Relaxed point defects in AgCu2AsS4 (I-42m)

Each is one defect in a periodic cell, named by the atoms that it adds and removes. Nearby atoms may have rearranged, and its site needn't be the most stable one. Unless it was free, the lattice is the bulk crystal's, which may come from another functional.

One As vacancy (Ag6As5Cu12S24, charge +1), loosely relaxed in HSE06:
47
Lattice="2.7652 -8.2955 -5.0862 2.7652 8.2955 -5.0862 8.2955 -2.7652 5.0862" pbc="T T T"
Cu 5.526 -2.716 -7.577
Cu 8.214 0.073 -7.596
Cu 5.458 2.817 -7.622
S 6.768 -4.32 -6.444
S 9.76 -1.17 -6.427
S 4.355 -1.124 -6.388
S 6.622 1.244 -6.42
S 4.236 4.324 -6.4
Ag 8.555 -3.021 -5.348
As 5.526 -5.544 -5.092
S 5.605 -0.025 -5.137
As 5.472 5.558 -5.067
S 4.413 1.145 -3.886
S 4.231 -4.295 -3.822
S 12.259 -1.199 -3.756
S 9.786 1.331 -3.827
S 6.72 4.322 -3.751
S 4.265 6.81 -3.752
S 6.733 -6.76 -3.73
S 9.861 -4.336 -3.699
Cu 8.347 -5.638 -2.566
Cu 11.114 -2.784 -2.565
Cu 2.85 -0.015 -2.645
Cu 5.536 2.701 -2.579
Cu 11.025 2.8 -2.529
Cu 8.237 5.555 -2.514
Cu 8.742 0.259 -2.176
Cu 5.261 -3.23 -2.145
S 7.137 -4.059 -1.375
S 1.602 1.486 -1.384
S 9.579 -7.09 -1.31
S 4.006 -1.555 -1.321
S 9.554 -1.602 -1.336
S 7.083 1.521 -1.304
S 9.511 4.035 -1.31
Ag 5.433 -5.461 -0.091
Ag 11.05 -10.99 -0.038
As 8.273 -8.265 0.001
Ag 11.049 -5.425 -0.033
As 8.26 -2.759 0.024
Ag 11.047 -0.05 0.012
Ag 5.498 0.02 -0.002
As 8.333 2.762 0.034
S 9.509 -3.978 1.348
S 7.029 -1.521 1.34
S 9.565 1.539 1.375
Cu 8.329 -0.048 2.55

One As vacancy (Ag6As5Cu12S24, atomic moments summing to 0.8 μB), relaxed in HSE06:
47
Lattice="2.7652 -8.2955 -5.0862 2.7652 8.2955 -5.0862 8.2955 -2.7652 5.0862" pbc="T T T"
Cu 5.357 -2.484 -7.518
S 6.335 0.87 -6.613
S 6.734 -4.257 -6.469
S 9.745 -1.148 -6.533
S 4.302 4.148 -6.468
S 4.803 -0.641 -6.381
Ag 8.556 -2.986 -5.379
Ag 3.025 -2.526 -5.33
Ag 8.012 2.463 -5.262
Ag 2.832 -8.279 -5.067
As 5.557 -5.512 -5.12
As 5.461 5.388 -5.06
S 4.306 -4.216 -3.855
S 12.239 -1.172 -3.829
S 9.739 1.258 -3.831
S 6.77 4.151 -3.792
S 6.763 -6.717 -3.747
S 9.893 -4.224 -3.661
S 4.319 6.66 -3.731
S 6.278 -0.705 -3.347
S 4.838 0.72 -3.325
Cu 5.348 -8.149 -2.666
Cu 2.897 -5.635 -2.726
Cu 2.825 -0.05 -2.555
Cu 8.293 -5.475 -2.528
Cu 11.303 -2.829 -2.496
Cu 5.544 -2.708 -2.536
Cu 8.266 0.029 -2.475
Cu 5.547 2.703 -2.451
Cu 8.214 5.481 -2.518
S 9.536 -1.594 -1.37
S 1.579 1.517 -1.375
S 9.528 -7.02 -1.33
S 6.994 -4.023 -1.311
S 9.575 4.015 -1.304
S 3.922 -1.649 -1.242
S 7.113 1.565 -1.127
Ag 10.776 0.192 -0.208
As 8.242 -8.269 -0.059
As 8.28 -2.793 -0.01
Ag 5.479 -0.099 0.105
As 8.363 2.826 0.104
S 9.598 -4.041 1.246
S 7.086 -1.589 1.385
S 9.559 1.602 1.48
Cu 8.319 -5.573 2.524
Cu 8.275 -0.018 2.59

One As vacancy (Ag6As5Cu12S24, charge -1), relaxed in HSE06:
47
Lattice="2.7652 -8.2955 -5.0862 2.7652 8.2955 -5.0862 8.2955 -2.7652 5.0862" pbc="T T T"
Cu 5.448 -2.598 -7.568
S 6.3 0.816 -6.848
S 4.777 -0.665 -6.602
S 9.723 -1.216 -6.476
S 6.817 -4.21 -6.377
S 4.255 4.098 -6.417
Ag 3.001 -2.534 -5.232
As 5.565 -5.476 -5.107
Ag 7.78 -2.19 -5.107
As 5.513 5.34 -5.098
Ag 3.225 2.231 -4.997
Ag 7.446 1.893 -4.919
S 12.221 -1.113 -3.907
S 9.705 1.297 -3.853
S 6.773 -6.697 -3.75
S 4.354 -4.179 -3.824
S 9.819 -4.124 -3.807
S 6.798 4.118 -3.8
S 4.341 6.631 -3.826
S 6.367 -0.749 -3.455
S 4.825 0.775 -3.443
Cu 2.831 -5.508 -2.756
Cu 5.478 -8.275 -2.696
Cu 8.335 -5.388 -2.575
Cu 11.197 -2.751 -2.602
Cu 11.073 2.705 -2.554
Cu 2.885 0.028 -2.511
Cu 8.247 5.477 -2.549
Cu 5.712 -2.652 -2.425
Cu 8.265 0.008 -2.395
Cu 5.529 2.696 -2.378
S 9.521 -6.977 -1.384
S 1.593 1.568 -1.384
S 3.935 -1.683 -1.31
S 9.604 -1.507 -1.263
S 9.572 4.007 -1.308
S 7.042 -4.03 -1.239
S 7.121 1.566 -1.118
As 8.205 -8.205 -0.104
As 8.322 -2.779 -0.002
Ag 0.066 0.034 -0.042
Ag 5.454 -0.115 0.052
As 8.352 2.84 0.123
S 9.613 -4.008 1.299
S 7.102 -1.567 1.379
S 9.623 1.566 1.37
Cu 8.302 0.064 2.528

One As vacancy (Ag6As5Cu12S24, charge -2, atomic moments summing to 0.8 μB), relaxed in HSE06:
47
Lattice="2.7652 -8.2955 -5.0862 2.7652 8.2955 -5.0862 8.2955 -2.7652 5.0862" pbc="T T T"
Cu 5.474 -2.825 -7.643
S 6.79 1.298 -6.698
S 4.207 -1.299 -6.552
S 9.697 -1.269 -6.374
S 6.856 -4.192 -6.318
S 4.199 4.1 -6.307
Ag 6.706 -1.1 -5.788
Ag 4.397 1.19 -5.761
Ag 2.818 -8.255 -5.057
As 5.576 -5.45 -5.117
Ag 8.147 2.633 -5.143
As 5.469 5.36 -5.045
S 9.736 -4.14 -3.929
S 6.841 -6.689 -3.826
S 4.362 -4.158 -3.82
S 12.244 -1.146 -3.818
S 9.754 1.22 -3.75
S 6.741 4.189 -3.691
S 4.312 6.685 -3.747
S 6.316 -0.747 -3.327
S 4.805 0.746 -3.309
Cu 5.599 -8.247 -2.682
Cu 2.811 -5.406 -2.699
Cu 8.352 -5.386 -2.594
Cu 11.071 -2.804 -2.645
Cu 11.06 2.661 -2.468
Cu 8.223 5.505 -2.474
Cu 5.599 -2.727 -2.424
Cu 2.81 -0.035 -2.43
Cu 8.306 -0.045 -2.34
Cu 5.515 2.712 -2.334
S 9.482 -7.03 -1.384
S 7.066 -4.018 -1.255
S 1.562 1.575 -1.338
S 9.568 4.019 -1.275
S 3.925 -1.676 -1.228
S 7.147 1.578 -1.173
S 9.634 -1.499 -1.146
As 8.2 -8.267 -0.066
Ag 11.003 -5.462 -0.074
As 8.335 -2.769 0.049
Ag 5.538 -0.096 0.027
As 8.339 2.828 0.124
S 9.596 1.464 1.244
S 9.531 -4.014 1.422
S 7.067 -1.574 1.401
Cu 8.306 0.064 2.522

One As vacancy (Ag6As5Cu12S24, charge -5), relaxed in HSE06:
47
Lattice="2.7652 -8.2955 -5.0862 2.7652 8.2955 -5.0862 8.2955 -2.7652 5.0862" pbc="T T T"
Ag 5.512 -0.015 -9.966
Cu 5.428 -2.698 -7.555
S 9.804 -1.214 -6.468
S 6.681 1.103 -6.508
S 6.752 -4.245 -6.426
S 4.336 -1.138 -6.447
S 4.299 4.254 -6.442
Ag 2.896 -2.675 -5.313
Ag 8.076 2.567 -5.236
As 5.532 -5.456 -5.091
As 11.023 0.015 -5.082
Ag 8.082 -2.538 -4.993
Ag 2.94 2.71 -4.842
S 6.854 -6.745 -3.89
S 9.734 -4.222 -3.903
S 4.335 -4.236 -3.745
S 12.224 -1.186 -3.68
S 4.346 1.136 -3.72
S 9.782 1.223 -3.731
S 6.77 4.268 -3.744
S 4.352 6.711 -3.691
S 6.678 -1.152 -3.648
Cu 5.521 -8.159 -2.578
Cu 8.307 -5.475 -2.577
Cu 11.091 -2.895 -2.565
Cu 5.418 2.703 -2.612
Cu 2.858 -5.609 -2.535
Cu 5.762 -2.81 -2.528
Cu 8.27 -0.179 -2.487
Cu 2.798 0.111 -2.539
Cu 11.058 2.739 -2.542
S 7.109 1.565 -1.476
S 3.992 -1.614 -1.414
S 9.537 -6.995 -1.306
S 9.563 4.028 -1.287
S 7.06 -4.134 -1.16
S 9.625 -1.569 -1.235
S 1.454 1.553 -1.229
Ag 5.581 -0.048 -0.225
As 2.774 -2.789 -0.015
As 8.354 -2.795 0.022
As 8.246 2.76 -0.026
S 7.062 -1.515 1.314
S 9.521 1.513 1.251
S 9.549 -3.987 1.412
Cu 5.525 -2.764 2.541
Cu 8.292 0.046 2.553

One As vacancy (Ag6As5Cu12S24, charge -4, atomic moments summing to 0.8 μB), relaxed in HSE06:
47
Lattice="2.7652 -8.2955 -5.0862 2.7652 8.2955 -5.0862 8.2955 -2.7652 5.0862" pbc="T T T"
Ag 5.552 0.007 -9.927
Cu 5.354 -2.729 -7.59
S 9.785 -1.213 -6.466
S 6.661 1.129 -6.503
S 6.754 -4.217 -6.402
S 4.331 -1.137 -6.443
S 4.27 4.214 -6.407
Ag 8.107 2.612 -5.309
As 5.532 -5.463 -5.083
Ag 7.924 -2.33 -5.081
As 11.019 0.015 -5.093
Ag 3.156 2.396 -5.011
As 5.498 5.449 -5.031
S 6.835 -6.748 -3.873
S 9.728 -4.19 -3.937
S 4.324 -4.212 -3.794
S 9.771 1.243 -3.772
S 12.228 -1.161 -3.685
S 6.772 4.217 -3.73
S 6.544 -1.009 -3.565
S 4.344 6.692 -3.644
S 4.484 1.019 -3.508
Cu 5.498 -8.159 -2.572
Cu 2.875 -5.562 -2.556
Cu 8.316 -5.46 -2.605
Cu 11.09 -2.911 -2.597
Cu 5.689 -2.75 -2.504
Cu 8.29 -0.17 -2.504
Cu 2.767 0.086 -2.459
Cu 11.058 2.727 -2.528
Cu 8.285 5.505 -2.527
Cu 5.429 2.714 -2.441
S 7.164 1.588 -1.377
S 9.514 -7.01 -1.343
S 3.922 -1.655 -1.341
S 9.608 -1.552 -1.264
S 1.463 1.555 -1.252
S 9.594 4.047 -1.264
S 7.056 -4.071 -1.241
Ag 11.123 -5.422 -0.291
Ag 5.558 -0.047 -0.203
As 8.327 -2.778 0.019
As 8.308 2.791 0.025
S 9.592 1.462 1.201
S 7.049 -1.523 1.319
S 9.537 -3.992 1.379
Cu 8.307 0.065 2.524

One As vacancy (Ag6As5Cu12S24, charge -3), loosely relaxed in HSE06:
47
Lattice="2.7652 -8.2955 -5.0862 2.7652 8.2955 -5.0862 8.2955 -2.7652 5.0862" pbc="T T T"
Ag 5.522 -0.029 -10.115
Cu 5.164 -2.935 -7.695
Cu 8.183 -0.018 -7.463
Cu 5.495 2.794 -7.516
S 4.235 -1.132 -6.764
S 9.858 -1.174 -6.359
S 6.689 -4.11 -6.249
S 6.748 1.289 -6.222
S 4.293 4.212 -6.176
Ag 2.841 -2.356 -5.218
As 5.513 -5.49 -4.98
As 5.542 5.555 -4.973
Ag 8.066 -2.488 -4.873
S 6.057 0.321 -4.51
S 9.796 -4.472 -3.989
S 4.36 1.326 -3.876
S 10.07 1.53 -3.922
S 12.324 -1.178 -3.769
S 6.716 -6.768 -3.655
S 4.224 -4.244 -3.708
S 6.713 4.316 -3.597
S 4.238 6.708 -3.649
Cu 8.531 0.408 -2.779
Cu 8.387 -5.572 -2.554
Cu 10.851 -2.791 -2.601
S 8.847 -1.738 -2.64
Cu 3 -0.019 -2.569
Cu 11.261 2.749 -2.354
Cu 5.291 2.869 -2.445
Cu 8.274 5.462 -2.379
Cu 5.421 -3.237 -2.07
S 7.019 1.467 -1.488
S 9.732 -6.995 -1.339
S 1.651 1.508 -1.294
S 9.552 3.889 -1.289
S 7.263 -4.072 -1.154
S 4.126 -1.562 -1.218
Ag 10.656 -0.814 -0.688
Ag 5.453 -5.327 -0.061
As 8.301 2.553 -0.067
As 8.432 -8.193 -0.037
As 8.517 -2.594 0.087
Ag 5.676 0.036 0.133
S 9.637 1.157 1.009
S 9.606 -3.985 1.525
S 7.018 -1.633 1.485
Cu 8.353 -0.074 2.526

One interstitial S atom (Ag6As6Cu12S25), relaxed in r2SCAN:
49
Lattice="2.7652 -8.2955 -5.0862 2.7652 8.2955 -5.0862 8.2955 -2.7652 5.0862" pbc="T T T"
Cu 5.583 -2.693 -7.693
Cu 5.492 2.688 -7.543
S 6.699 -4.295 -6.525
S 4.317 -1.27 -6.471
S 9.799 -1.246 -6.442
S 6.829 1.227 -6.408
S 4.259 4.224 -6.413
As 5.382 -5.545 -5.213
Ag 8.19 -2.794 -5.183
As 5.553 -0.024 -5.072
As 5.52 5.501 -5.091
Ag 8.416 2.659 -5.03
Ag 3.003 -2.608 -4.905
As 10.869 -0.123 -4.794
S 6.704 -6.774 -3.965
S 9.889 -4.122 -3.848
S 4.342 6.843 -3.761
S 4.214 -4.381 -3.71
S 6.75 -1.317 -3.716
S 4.321 1.221 -3.686
S 6.804 4.268 -3.744
S 12.316 -1.332 -3.636
S 9.673 1.139 -3.41
Cu 8.12 -5.25 -3.068
Cu 5.614 -8.227 -2.556
S 9.32 -7.282 -2.56
Cu 5.436 -2.817 -2.593
Cu 2.744 0.001 -2.567
Cu 11.035 2.726 -2.488
Cu 5.548 2.8 -2.534
Cu 11.065 -2.791 -2.443
Cu 8.083 -0.084 -2.353
S 6.938 -4.151 -1.524
S 1.385 1.507 -1.502
S 3.974 -1.554 -1.403
S 9.453 -1.638 -1.354
S 9.535 4.043 -1.424
S 6.937 1.527 -1.254
S 9.22 -6.72 -0.639
As 8.245 -2.987 -0.06
Ag 11.067 -0.218 -0.056
Ag 5.539 -0.22 -0.015
As 8.315 2.81 -0.045
S 9.735 1.606 1.16
S 7.137 -1.661 1.293
S 9.541 -4.084 1.419
Cu 8.523 -0.019 2.132
Cu 5.496 -2.737 2.52
Ag 8.279 -2.769 5.048

One interstitial S atom (Ag6As6Cu12S25, charge +2), loosely relaxed in r2SCAN:
49
Lattice="2.7652 -8.2955 -5.0862 2.7652 8.2955 -5.0862 8.2955 -2.7652 5.0862" pbc="T T T"
Cu 5.724 -2.705 -7.619
S 4.369 -1.26 -6.482
S 9.793 -1.167 -6.461
S 6.846 -4.277 -6.441
S 6.813 1.291 -6.422
S 4.296 4.292 -6.44
As 5.494 -5.463 -5.104
Ag 8.399 -2.774 -5.12
Ag 2.898 -2.714 -5.087
As 5.586 -0.006 -5.099
S 6.712 -6.757 -3.794
S 9.887 -4.308 -3.75
S 6.847 -1.265 -3.757
S 4.266 1.208 -3.779
S 4.348 6.86 -3.779
S 4.288 -4.257 -3.705
S 12.382 -1.232 -3.718
S 9.863 1.268 -3.74
S 6.712 4.185 -3.749
Cu 8.335 -5.592 -2.704
Cu 5.601 -2.757 -2.564
Cu 11.177 -2.799 -2.606
Cu 8.409 -0.078 -2.602
Cu 2.758 -0.005 -2.562
Cu 5.52 -8.233 -2.547
Cu 2.783 -5.504 -2.511
Cu 5.504 2.641 -2.509
Cu 11.223 -7.854 -2.291
Cu 7.971 5.35 -2.275
S 7.215 1.525 -1.562
S 7.102 -4.112 -1.503
S 9.651 -1.572 -1.409
S 4.057 -1.544 -1.406
S 1.502 1.57 -1.42
S 9.595 4.011 -1.357
S 9.532 -6.87 -1.224
Ag 5.252 0.488 -0.561
As 8.415 -2.944 -0.161
As 8.337 -8.293 0.034
Ag 5.595 -5.484 -0.034
As 2.785 -2.747 -0.007
Ag 11.078 -0.011 -0.048
As 8.396 2.749 -0.002
S 6.696 -2.115 1.211
S 9.614 -4.072 1.332
S 6.911 -0.191 1.253
S 9.759 1.623 1.356
Cu 8.345 -5.523 2.544
Ag 8.313 -2.725 5.029

One interstitial S atom (Ag6As6Cu12S25, charge +1, atomic moments summing to 0.8 μB), relaxed in r2SCAN:
49
Lattice="2.7652 -8.2955 -5.0862 2.7652 8.2955 -5.0862 8.2955 -2.7652 5.0862" pbc="T T T"
Cu 5.616 -2.696 -7.68
Cu 5.491 2.697 -7.536
S 6.73 -4.308 -6.529
S 4.339 -1.261 -6.472
S 9.808 -1.255 -6.476
S 6.812 1.242 -6.391
S 4.237 4.221 -6.416
As 5.397 -5.509 -5.197
Ag 8.18 -2.755 -5.184
Ag 13.753 -2.751 -5.117
As 5.547 -0.017 -5.06
As 5.498 5.501 -5.094
Ag 8.366 2.692 -5.02
Ag 3.051 -2.562 -4.868
As 10.87 -0.145 -4.829
S 6.654 -6.78 -3.914
S 9.869 -4.108 -3.856
S 4.317 6.854 -3.785
S 4.216 -4.366 -3.686
S 6.751 -1.304 -3.696
S 4.287 1.217 -3.705
S 6.776 4.269 -3.742
S 12.305 -1.32 -3.627
S 9.68 1.148 -3.48
Cu 8.127 -5.274 -3.062
S 9.373 -7.254 -2.607
Cu 5.48 -2.836 -2.566
Cu 2.731 -0.027 -2.572
Cu 5.552 2.758 -2.561
Cu 5.551 -8.262 -2.521
Cu 11.074 -2.813 -2.454
Cu 11.03 2.711 -2.504
Cu 8.121 -0.072 -2.366
S 6.983 -4.144 -1.456
S 1.416 1.481 -1.458
S 3.969 -1.579 -1.406
S 9.498 -1.619 -1.356
S 9.538 4.02 -1.423
S 6.944 1.508 -1.263
S 9.366 -6.809 -0.672
As 8.29 -2.955 -0.074
As 8.294 2.81 -0.053
Ag 5.46 -0.168 -0.025
Ag 11.025 -0.134 -0.012
S 7.082 -1.66 1.243
S 9.699 1.631 1.232
S 9.524 -4.094 1.396
Cu 8.563 -0.103 2.095
Cu 5.503 -2.766 2.507

One interstitial S atom (Ag6As6Cu12S25, charge +2), loosely relaxed in HSE06:
49
Lattice="2.7652 -8.2955 -5.0862 2.7652 8.2955 -5.0862 8.2955 -2.7652 5.0862" pbc="T T T"
Cu 5.705 -2.71 -7.606
S 4.367 -1.236 -6.454
S 6.828 -4.295 -6.415
S 9.82 -1.155 -6.436
S 6.789 1.263 -6.406
S 4.318 4.303 -6.426
As 5.509 -5.463 -5.103
Ag 8.371 -2.763 -5.122
Ag 2.88 -2.715 -5.1
As 5.58 -0.006 -5.097
Ag 2.825 2.74 -5.118
As 11.09 -0.015 -5.048
S 6.699 -6.751 -3.813
S 9.882 -4.327 -3.78
S 6.811 -1.25 -3.781
S 4.312 1.201 -3.776
S 9.87 1.25 -3.761
S 6.73 4.226 -3.778
S 4.357 6.823 -3.796
S 4.299 -4.274 -3.746
S 12.342 -1.232 -3.747
Cu 8.329 -5.614 -2.694
Cu 5.592 -2.772 -2.565
Cu 11.134 -2.794 -2.585
Cu 8.38 -0.062 -2.615
Cu 2.767 0.002 -2.555
Cu 5.516 -8.249 -2.542
Cu 2.779 -5.521 -2.528
Cu 5.534 2.673 -2.509
Cu 8.002 5.362 -2.273
S 7.124 -4.105 -1.469
S 7.243 1.551 -1.483
S 4.034 -1.565 -1.385
S 9.601 -1.553 -1.357
S 1.529 1.588 -1.383
S 9.587 4.012 -1.343
S 9.518 -6.939 -1.231
Ag 5.236 0.48 -0.581
As 8.441 -2.948 -0.172
Ag 5.583 -5.504 -0.038
As 2.785 -2.755 -0.006
Ag 0.036 0.032 -0.041
As 8.395 2.774 0.002
S 6.763 -2.066 1.166
S 6.926 -0.153 1.219
S 9.593 -4.055 1.312
S 9.737 1.63 1.3
Cu 8.336 -5.532 2.546
Cu 8.479 0.439 2.796

One interstitial S atom (Ag6As6Cu12S25, charge +1, atomic moments summing to 0.8 μB), loosely relaxed in HSE06:
49
Lattice="2.7652 -8.2955 -5.0862 2.7652 8.2955 -5.0862 8.2955 -2.7652 5.0862" pbc="T T T"
Cu 5.619 -2.691 -7.683
Cu 5.495 2.698 -7.556
S 6.698 -4.332 -6.509
S 4.365 -1.237 -6.444
S 9.822 -1.22 -6.417
S 6.797 1.233 -6.363
S 4.261 4.233 -6.392
As 5.409 -5.523 -5.195
Ag 8.167 -2.763 -5.194
As 5.55 -0.01 -5.058
As 5.505 5.498 -5.1
Ag 8.342 2.699 -4.998
Ag 3.057 -2.539 -4.847
As 10.88 -0.145 -4.824
S 6.67 -6.763 -3.92
S 9.896 -4.119 -3.895
S 6.76 4.309 -3.751
S 4.341 6.833 -3.813
S 4.242 -4.386 -3.737
S 6.739 -1.284 -3.73
S 4.299 1.199 -3.73
S 12.277 -1.321 -3.647
S 9.693 1.123 -3.519
Cu 8.156 -5.266 -3.054
S 9.351 -7.279 -2.595
Cu 5.511 -2.857 -2.564
Cu 2.721 -0.02 -2.562
Cu 5.548 2.757 -2.568
Cu 5.547 -8.261 -2.521
Cu 11.036 2.694 -2.509
Cu 11.062 -2.823 -2.434
Cu 8.122 -0.072 -2.362
S 7.017 -4.148 -1.395
S 3.949 -1.618 -1.414
S 1.415 1.504 -1.422
S 9.522 4 -1.415
S 9.471 -1.631 -1.324
S 6.965 1.528 -1.244
S 9.365 -6.829 -0.686
As 8.281 -2.945 -0.059
Ag 5.435 -0.17 -0.065
As 8.295 2.811 -0.063
Ag 11.026 -0.131 -0.014
Ag 10.986 5.525 -0.032
S 7.078 -1.645 1.223
S 9.669 1.654 1.208
S 9.492 -4.078 1.365
Cu 8.561 -0.094 2.081
Cu 5.508 -2.744 2.535

One interstitial S atom (Ag6As6Cu12S25), loosely relaxed in HSE06:
49
Lattice="2.7652 -8.2955 -5.0862 2.7652 8.2955 -5.0862 8.2955 -2.7652 5.0862" pbc="T T T"
Cu 5.59 -2.687 -7.712
Cu 5.499 2.697 -7.566
S 6.668 -4.327 -6.519
S 4.353 -1.252 -6.442
S 9.809 -1.21 -6.376
S 6.803 1.224 -6.365
S 4.277 4.245 -6.398
As 5.398 -5.558 -5.206
Ag 8.174 -2.807 -5.195
As 5.552 -0.023 -5.065
As 5.521 5.506 -5.104
Ag 8.393 2.655 -4.987
Ag 3.007 -2.611 -4.907
As 10.879 -0.124 -4.786
S 6.714 -6.741 -3.949
S 9.932 -4.123 -3.901
S 4.246 -4.39 -3.752
S 6.785 4.315 -3.769
S 4.367 6.834 -3.797
S 6.737 -1.301 -3.741
S 12.293 -1.336 -3.655
S 4.323 1.196 -3.723
S 9.677 1.09 -3.434
Cu 8.173 -5.227 -3.045
Cu 5.489 -2.851 -2.566
Cu 2.719 -0.002 -2.566
Cu 5.547 2.797 -2.563
Cu 5.597 -8.22 -2.545
S 9.311 -7.305 -2.539
Cu 11.036 2.71 -2.512
Cu 11.065 -2.809 -2.425
Cu 8.066 -0.09 -2.324
S 1.392 1.521 -1.46
S 6.998 -4.164 -1.423
S 3.958 -1.59 -1.408
S 9.518 4.025 -1.43
S 9.433 -1.661 -1.335
S 6.946 1.554 -1.234
S 9.187 -6.732 -0.637
As 8.243 -2.969 -0.052
Ag 11.055 -0.213 -0.066
As 8.321 2.809 -0.068
Ag 5.497 -0.205 -0.028
Ag 11.027 5.508 -0.045
S 9.719 1.631 1.12
S 7.131 -1.648 1.254
S 9.503 -4.079 1.355
Cu 8.546 -0.008 2.142
Cu 5.5 -2.706 2.537

One interstitial S atom (Ag6As6Cu12S25, charge -1, atomic moments summing to 0.8 μB), loosely relaxed in HSE06:
49
Lattice="2.7652 -8.2955 -5.0862 2.7652 8.2955 -5.0862 8.2955 -2.7652 5.0862" pbc="T T T"
Cu 7.54 0.226 -7.984
Cu 5.544 -2.803 -7.662
S 8.66 -1.194 -6.515
S 6.804 -4.287 -6.438
S 4.388 -1.243 -6.372
S 6.724 1.455 -6.302
S 4.44 4.467 -6.291
As 5.499 -5.464 -5.131
As 5.564 0.061 -5.06
Ag 2.876 2.869 -5.136
As 11.036 -0.2 -5.019
Ag 8.235 -3.003 -4.807
S 3.919 6.806 -4.06
S 6.806 3.938 -3.953
S 6.61 -6.741 -3.768
S 4.365 -4.153 -3.783
S 9.948 -4.311 -3.655
S 6.845 -1.117 -3.699
S 4.275 1.233 -3.746
S 10.052 1.268 -3.636
S 12.48 -1.055 -3.55
Cu 8.431 4.997 -2.855
Cu 8.293 -5.663 -2.563
Cu 8.428 0.103 -2.554
Cu 2.867 -5.233 -2.455
Cu 5.63 -2.697 -2.526
Cu 11.261 -2.721 -2.549
Cu 2.815 -0.038 -2.492
Cu 5.539 2.717 -2.513
S 7.189 -3.978 -1.419
S 9.668 -1.5 -1.38
S 1.568 1.593 -1.449
S 9.509 -7.123 -1.294
S 4.133 -1.472 -1.304
S 7.121 1.544 -1.296
S 9.637 4.013 -1.278
Ag 10.911 -10.688 -0.121
Ag 5.912 -5.68 -0.065
Ag 11.038 -5.587 -0.103
As 8.477 -2.784 -0.076
Ag 5.595 0.113 0.044
As 8.357 2.778 0.025
As 2.915 -2.589 0.209
S 7.172 -1.666 1.239
S 9.66 -4.012 1.304
S 9.514 1.48 1.335
S 4.37 -1.484 2.172
Cu 8.181 -0.041 2.53
Cu 8.476 -5.465 2.627

One interstitial S atom (Ag6As6Cu12S25, charge -2), loosely relaxed in HSE06:
49
Lattice="2.7652 -8.2955 -5.0862 2.7652 8.2955 -5.0862 8.2955 -2.7652 5.0862" pbc="T T T"
Cu 5.54 -2.845 -7.679
Cu 7.801 -0.565 -7.428
S 4.4 4.38 -6.604
S 6.876 -4.153 -6.363
S 4.402 -1.235 -6.385
S 6.916 1.197 -6.423
S 8.987 -2.172 -6.307
As 5.555 -5.428 -5.164
As 10.986 -0.113 -5.117
As 5.584 0.081 -5.074
Ag 7.872 -3.171 -4.169
S 6.709 4.096 -4.055
S 4.045 6.714 -4.076
S 6.62 -6.7 -3.784
S 4.351 -4.18 -3.803
S 4.285 1.351 -3.836
S 12.47 -1.069 -3.668
S 9.991 1.393 -3.727
S 10.05 -4.358 -3.605
S 6.736 -0.98 -3.554
Cu 8.318 -5.695 -2.638
Cu 11.332 -2.713 -2.607
Cu 8.479 0.183 -2.561
S 7.339 -9.237 -2.522
Cu 3.011 -5.491 -2.499
Cu 5.551 -2.731 -2.506
Cu 2.847 0.094 -2.535
Cu 5.513 2.799 -2.515
Cu 7.991 5.149 -2.53
S 9.685 -1.483 -1.517
S 1.561 1.665 -1.465
S 7.233 -3.931 -1.44
S 9.56 4.078 -1.361
S 9.572 -7.033 -1.269
S 4.068 -1.437 -1.321
S 7.103 1.6 -1.329
Ag 11.148 0.121 -0.183
Ag 10.996 -10.765 -0.146
Ag 5.8 -5.528 -0.13
Ag 11.058 -5.494 -0.06
As 2.777 -2.726 -0.087
As 8.45 -2.635 -0.096
As 8.382 2.805 -0.01
Ag 5.579 0.157 0.062
S 7.065 -1.629 1.242
S 9.662 -3.871 1.268
S 9.559 1.46 1.257
Cu 8.409 -5.337 2.488
Cu 8.118 -0.005 2.458
